Relaxed point defects in RuOsTe4 (P21212)

Each is one defect in a periodic cell, named by the atoms that it adds and removes. Nearby atoms may have rearranged, and its site needn't be the most stable one. Unless it was free, the lattice is the bulk crystal's, which may come from another functional.

Te in place of one Os atom (Os7Ru8Te33, charge +2), relaxed in r2SCAN+rVV10:
48
Lattice="10.6088 0 0 5.3044 -6.4182 -8.082 5.3044 6.4182 -8.082" pbc="T T T"
Ru 10.609 0 -15.184
Ru 15.916 -0.003 -15.163
Te 12.236 -0.91 -13.347
Te 8.98 0.907 -13.347
Te 17.36 -0.898 -13.139
Te 14.47 0.89 -13.139
Te 9.4 -2.591 -11.108
Te 14.748 -2.361 -11.114
Te 10.61 0 -11.101
Os 15.916 -0.002 -11.117
Te 17.076 2.362 -11.116
Te 11.82 2.592 -11.109
Te 9.119 -5.581 -9.079
Te 14.444 -5.572 -9.101
Ru 7.936 -3.241 -9.09
Ru 13.293 -3.241 -9.084
Te 6.757 -0.898 -9.102
Te 14.464 0.889 -9.103
Ru 7.924 3.237 -9.085
Ru 13.287 3.234 -9.091
Te 6.771 5.567 -9.102
Te 12.1 5.571 -9.08
Te 12.246 -0.92 -8.873
Te 8.97 0.916 -8.871
Te 6.472 -4.065 -7.069
Te 11.755 -4.068 -7.097
Te 9.442 -2.353 -7.089
Te 14.764 -2.351 -7.067
Ru 5.307 -0.003 -7.082
Te 6.455 2.349 -7.066
Te 11.776 2.355 -7.089
Te 9.462 4.065 -7.099
Te 14.748 4.063 -7.071
Ru 10.61 0 -7.049
Os 7.984 -3.185 -5.062
Os 13.231 -3.183 -5.072
Te 6.793 -0.847 -5.079
Te 3.817 0.835 -5.081
Os 7.989 3.18 -5.071
Os 13.241 3.178 -5.062
Te 12.073 -0.849 -5.048
Te 9.141 0.843 -5.049
Te 4.065 -2.299 -3.033
Te 9.461 -2.335 -3.029
Os 5.306 -0.001 -3.037
Os 10.609 0.002 -3.032
Te 6.545 2.298 -3.034
Te 11.757 2.338 -3.031

Te in place of one Os atom (Os7Ru8Te33, charge +4), loosely relaxed in r2SCAN+rVV10:
48
Lattice="10.6088 0 0 5.3044 -6.4182 -8.082 5.3044 6.4182 -8.082" pbc="T T T"
Ru 10.609 -0.001 -15.17
Ru 15.913 -0.003 -15.15
Te 12.23 -0.899 -13.386
Te 8.99 0.9 -13.383
Te 17.358 -0.897 -13.131
Te 14.472 0.896 -13.131
Te 9.378 -2.578 -11.111
Te 14.749 -2.358 -11.115
Te 10.612 0 -11.11
Os 15.914 -0.002 -11.115
Te 17.08 2.354 -11.115
Te 11.844 2.577 -11.108
Te 9.119 -5.583 -9.07
Te 14.431 -5.561 -9.117
Ru 7.942 -3.236 -9.083
Ru 13.274 -3.213 -9.084
Te 6.752 -0.899 -9.104
Te 14.468 0.893 -9.104
Ru 7.948 3.21 -9.085
Ru 13.284 3.233 -9.082
Te 6.779 5.553 -9.121
Te 12.095 5.574 -9.073
Te 12.233 -0.909 -8.843
Te 8.985 0.904 -8.844
Te 6.463 -4.063 -7.08
Te 11.75 -4.069 -7.094
Te 9.451 -2.357 -7.083
Te 14.769 -2.349 -7.068
Ru 5.307 -0.002 -7.088
Ru 10.61 -0.001 -7.069
Te 6.454 2.346 -7.07
Te 11.771 2.353 -7.085
Te 9.47 4.062 -7.091
Te 14.759 4.059 -7.077
Os 7.972 -3.186 -5.071
Os 13.249 -3.207 -5.069
Te 6.789 -0.841 -5.078
Te 3.817 0.836 -5.083
Os 7.966 3.206 -5.066
Os 13.247 3.184 -5.07
Te 12.083 -0.861 -5.033
Te 9.129 0.858 -5.038
Te 4.102 -2.321 -3.036
Te 9.465 -2.341 -3.033
Os 5.301 -0.001 -3.033
Os 10.604 0.001 -3.034
Te 6.509 2.315 -3.032
Te 11.756 2.337 -3.031

Te in place of one Os atom (Os7Ru8Te33, charge -2), loosely relaxed in r2SCAN+rVV10:
48
Lattice="10.6088 0 0 5.3044 -6.4182 -8.082 5.3044 6.4182 -8.082" pbc="T T T"
Ru 10.671 -0.023 -15.212
Ru 15.923 -0.007 -15.186
Te 19.533 0.94 -13.681
Te 17.349 -0.904 -13.18
Te 14.452 0.831 -13.164
Te 12.085 -0.904 -13.06
Te 9.518 -2.44 -11.117
Te 14.771 -2.346 -11.114
Os 15.96 -0.007 -11.12
Te 9.458 0.359 -11.087
Te 11.904 2.325 -11.113
Te 17.19 2.318 -11.119
Te 12.088 -0.895 -9.169
Te 14.484 -5.571 -9.127
Te 9.182 -5.549 -9.126
Ru 7.963 -3.211 -9.113
Ru 13.331 -3.234 -9.098
Te 6.744 -0.902 -9.062
Te 14.448 0.833 -9.078
Ru 13.333 3.215 -9.093
Ru 7.943 3.27 -9.05
Te 12.134 5.524 -9.092
Te 6.844 5.578 -9.11
Te 8.877 0.959 -8.48
Te 6.514 -4.068 -7.079
Te 11.757 -4.044 -7.149
Te 9.47 -2.353 -7.09
Te 14.744 -2.314 -7.112
Ru 5.309 -0.009 -7.058
Te 11.825 2.341 -7.085
Te 9.448 4.1 -7.06
Te 14.774 4.063 -7.071
Ru 10.679 -0.03 -7.014
Te 6.457 2.369 -7.025
Os 8.032 -3.203 -5.066
Os 13.244 -3.161 -5.122
Te 6.826 -0.891 -5.069
Os 8.027 3.187 -5.062
Te 12.145 -0.842 -5.032
Te 9.189 0.842 -5.016
Te 3.877 0.862 -5.034
Os 13.262 3.203 -5.047
Te 4.168 -2.398 -3.04
Te 9.502 -2.383 -3.03
Os 5.348 -0.07 -3.038
Os 10.658 -0.011 -3.028
Te 6.613 2.22 -3.032
Te 11.809 2.348 -3.032

Te in place of one Os atom (Os7Ru8Te33, charge -4), loosely relaxed in r2SCAN+rVV10:
48
Lattice="10.6088 0 0 5.3044 -6.4182 -8.082 5.3044 6.4182 -8.082" pbc="T T T"
Ru 10.667 -0.016 -15.226
Ru 15.925 0.005 -15.209
Te 8.977 0.908 -13.617
Te 17.321 -0.912 -13.199
Te 14.448 0.86 -13.196
Te 12.076 -0.894 -13.074
Os 15.884 -0.016 -11.175
Te 9.505 -2.403 -11.131
Te 14.747 -2.348 -11.122
Te 11.908 2.311 -11.143
Te 17.241 2.255 -11.102
Te 9.352 0.391 -10.96
Te 9.191 -5.553 -9.138
Te 14.479 -5.56 -9.125
Ru 7.961 -3.246 -9.119
Ru 13.312 -3.221 -9.091
Te 6.621 -0.977 -9.095
Te 12.087 -0.872 -9.134
Te 14.447 0.845 -9.102
Ru 13.333 3.22 -9.115
Ru 7.993 3.294 -9.074
Te 12.134 5.521 -9.096
Te 6.847 5.568 -9.112
Te 8.855 0.953 -8.351
Te 6.528 -4.085 -7.086
Te 11.761 -4.044 -7.133
Te 9.475 -2.324 -7.111
Te 14.74 -2.325 -7.112
Te 6.505 2.318 -7.071
Te 11.854 2.347 -7.101
Te 14.791 4.045 -7.082
Te 9.464 4.102 -7.073
Ru 5.259 -0.021 -7.048
Ru 10.746 0.005 -6.972
Os 8.028 -3.177 -5.085
Os 13.272 -3.193 -5.113
Te 6.823 -0.873 -5.081
Os 8.021 3.194 -5.081
Os 13.27 3.205 -5.054
Te 12.154 -0.874 -4.99
Te 3.874 0.862 -5.021
Te 9.211 0.861 -5.002
Te 4.185 -2.374 -3.05
Te 9.529 -2.389 -3.047
Os 5.37 -0.051 -3.038
Os 10.657 0.005 -3.01
Te 6.61 2.242 -3.044
Te 11.817 2.345 -3.038

Te in place of one Os atom (Os7Ru8Te33, charge +3, atomic moments summing to 0.8 μB), loosely relaxed in r2SCAN+rVV10:
48
Lattice="10.6088 0 0 5.3044 -6.4182 -8.082 5.3044 6.4182 -8.082" pbc="T T T"
Ru 10.61 0 -15.174
Ru 15.916 -0.002 -15.158
Te 12.232 -0.907 -13.365
Te 8.985 0.903 -13.364
Te 17.358 -0.901 -13.137
Te 14.471 0.892 -13.136
Te 9.39 -2.586 -11.108
Te 14.747 -2.358 -11.115
Te 10.611 -0.001 -11.106
Os 15.917 -0.001 -11.116
Te 17.076 2.36 -11.117
Te 11.831 2.586 -11.109
Te 9.119 -5.585 -9.077
Te 14.438 -5.568 -9.108
Ru 7.939 -3.241 -9.087
Ru 13.285 -3.228 -9.084
Te 6.753 -0.901 -9.101
Te 14.467 0.891 -9.102
Ru 7.933 3.224 -9.085
Ru 13.285 3.233 -9.087
Te 6.775 5.562 -9.11
Te 12.099 5.573 -9.079
Te 12.24 -0.915 -8.859
Te 8.976 0.91 -8.86
Te 6.469 -4.062 -7.072
Te 11.751 -4.067 -7.096
Te 9.445 -2.354 -7.087
Te 14.767 -2.35 -7.067
Ru 5.307 -0.002 -7.083
Ru 10.609 0.001 -7.063
Te 6.452 2.349 -7.067
Te 11.774 2.356 -7.086
Te 9.466 4.065 -7.098
Te 14.75 4.063 -7.074
Os 7.981 -3.186 -5.064
Os 13.239 -3.195 -5.071
Te 6.793 -0.845 -5.077
Te 3.815 0.831 -5.08
Os 7.98 3.192 -5.07
Os 13.245 3.178 -5.064
Te 12.076 -0.855 -5.043
Te 9.136 0.848 -5.044
Te 4.083 -2.309 -3.034
Te 9.463 -2.333 -3.03
Os 5.305 -0.002 -3.036
Os 10.608 0.003 -3.033
Te 6.528 2.306 -3.034
Te 11.756 2.339 -3.031

Te in place of one Os atom (Os7Ru8Te33, charge -1, atomic moments summing to 0.7 μB), loosely relaxed in r2SCAN+rVV10:
48
Lattice="10.6088 0 0 5.3044 -6.4182 -8.082 5.3044 6.4182 -8.082" pbc="T T T"
Ru 10.638 -0.001 -15.181
Ru 15.935 0.008 -15.179
Te 8.955 0.96 -13.512
Te 12.18 -0.867 -13.152
Te 17.36 -0.889 -13.156
Te 14.492 0.888 -13.174
Te 9.403 -2.647 -11.104
Te 14.763 -2.341 -11.117
Te 9.97 -0.006 -11.105
Os 15.945 0.007 -11.119
Te 11.895 2.378 -11.11
Te 17.114 2.356 -11.113
Te 9.144 -5.567 -9.094
Te 14.467 -5.564 -9.101
Ru 7.913 -3.233 -9.085
Ru 13.322 -3.222 -9.087
Te 6.757 -0.886 -9.08
Te 12.176 -0.876 -9.071
Te 14.487 0.879 -9.064
Ru 13.322 3.241 -9.092
Ru 7.924 3.268 -9.069
Te 12.111 5.542 -9.093
Te 6.795 5.573 -9.093
Te 8.953 0.984 -8.692
Te 6.486 -4.064 -7.061
Te 11.765 -4.047 -7.135
Te 9.445 -2.343 -7.099
Te 14.748 -2.316 -7.091
Ru 5.324 0.001 -7.06
Te 11.804 2.352 -7.105
Te 9.454 4.102 -7.077
Te 14.763 4.066 -7.062
Ru 10.648 -0.001 -7.042
Te 6.481 2.353 -7.046
Os 8.008 -3.176 -5.067
Os 13.223 -3.165 -5.095
Te 6.807 -0.864 -5.06
Te 3.842 0.846 -5.06
Os 8.016 3.202 -5.074
Os 13.227 3.184 -5.069
Te 12.098 -0.842 -5.046
Te 9.175 0.855 -5.044
Te 4.124 -2.366 -3.041
Te 9.471 -2.353 -3.035
Os 5.316 -0.048 -3.034
Os 10.622 -0.014 -3.027
Te 6.622 2.237 -3.036
Te 11.762 2.328 -3.034

One Ru vacancy (Os20Ru19Te80, charge -2), relaxed in r2SCAN+rVV10:
119
Lattice="-10.6088 6.4182 8.082 -10.6088 6.4182 -8.082 -5.3044 -12.8363 8.082" pbc="T T T"
Te -12.084 7.276 -5.106
Os -10.608 0.003 -3.037
Te -14.74 2.352 -3.027
Te -9.428 2.361 -3.029
Te -4.134 2.35 -3.028
Te -11.782 4.066 -3.044
Os -15.926 6.415 -3.025
Os -10.609 6.419 -3.045
Te -14.745 8.771 -3.029
Ru -13.25 -3.187 -1.003
Te -14.427 -0.856 -1.005
Te -9.132 -0.859 -1.011
Te -12.085 0.863 -1.012
Te -6.786 0.855 -1.011
Te -1.487 0.86 -0.968
Ru -13.259 3.213 -1.011
Ru -7.953 3.211 -1.008
Te -14.432 5.563 -1.011
Te -17.396 7.27 -1
Te -12.085 7.276 -1.025
Ru -18.544 9.621 -1.026
Te -14.732 -4.095 1.01
Te -9.443 -4.062 1.008
Te -17.06 -2.38 1.005
Te -6.469 -2.357 1.008
Te -11.787 -2.346 1.006
Ru -15.904 0.002 1.009
Ru -10.604 0.003 1.008
Ru -5.313 0.004 1.008
Te -14.735 2.352 1.008
Te -9.434 2.358 1.006
Te -4.13 2.351 1.007
Te -17.084 4.063 1.007
Te -11.781 4.07 1.006
Ru -15.911 6.41 1.008
Ru -10.608 6.418 1.007
Te -20.073 8.799 1.007
Te -14.743 8.767 1.007
Te -14.435 -7.276 2.978
Te -9.131 -7.271 3.027
Te -12.102 -5.587 3.035
Te -6.779 -5.563 3.028
Os -18.585 -3.204 3.045
Os -13.246 -3.188 3.026
Os -7.956 -3.21 3.029
Os -2.666 -3.23 3.026
Te -14.428 -0.852 3.025
Te -9.135 -0.858 3.029
Te -19.736 -0.85 3.017
Te -3.809 -0.831 3.034
Te -17.387 0.857 3.02
Te -12.081 0.86 3.028
Te -6.783 0.851 3.027
Os -18.565 3.209 3.028
Os -13.259 3.213 3.032
Os -7.954 3.209 3.027
Te -19.745 5.561 3.02
Te -14.433 5.566 3.029
Te -22.704 7.269 3.023
Te -17.394 7.267 3.017
Te -12.082 7.274 3.039
Os -18.546 9.621 3.044
Te -14.74 -4.065 5.037
Os -21.203 0.004 5.044
Os -15.914 -0.003 5.045
Os -15.927 6.414 5.044
Te -11.777 -8.77 5.053
Te -6.486 -8.779 5.056
Os -10.594 -6.414 5.057
Os -5.306 -6.421 5.057
Te -9.435 -4.058 5.055
Te -22.389 -2.35 5.056
Te -17.094 -2.362 5.053
Te -11.782 -2.351 5.057
Te -6.479 -2.358 5.056
Os -10.607 0.004 5.056
Te -20.043 2.359 5.054
Te -14.739 2.352 5.054
Te -9.427 2.363 5.056
Te -22.391 4.066 5.055
Te -17.087 4.059 5.053
Te -11.781 4.065 5.069
Os -10.609 6.419 5.061
Ru -7.979 -9.621 7.055
Te -14.437 -7.276 7.055
Te -9.128 -7.271 7.082
Te -12.09 -5.564 7.07
Te -6.783 -5.561 7.082
Ru -18.569 -3.211 7.074
Ru -13.264 -3.213 7.071
Ru -7.957 -3.209 7.075
Te -25.038 -0.861 7.113
Te -19.738 -0.856 7.072
Te -14.438 -0.863 7.07
Te -9.132 -0.859 7.08
Te -22.715 0.834 7.065
Te -17.392 0.858 7.071
Te -12.095 0.855 7.076
Ru -18.565 3.209 7.074
Ru -13.271 3.187 7.078
Te -14.418 5.583 7.066
Te -11.78 -8.767 9.088
Ru -10.612 -6.41 9.09
Te -14.742 -4.069 9.09
Te -9.438 -4.064 9.089
Te -22.393 -2.351 9.089
Te -17.087 -2.358 9.087
Te -11.787 -2.352 9.088
Ru -21.21 -0.003 9.09
Ru -15.917 -0.003 9.089
Ru -10.618 -0.002 9.09
Te -14.733 2.345 9.089
Te -11.791 4.099 9.09
Te -14.44 -7.275 11.124
Te -12.089 -5.567 11.111
Os -18.568 -3.21 11.109
Os -13.262 -3.213 11.113
Te -14.442 -0.862 11.112
Te -14.741 -4.063 13.151
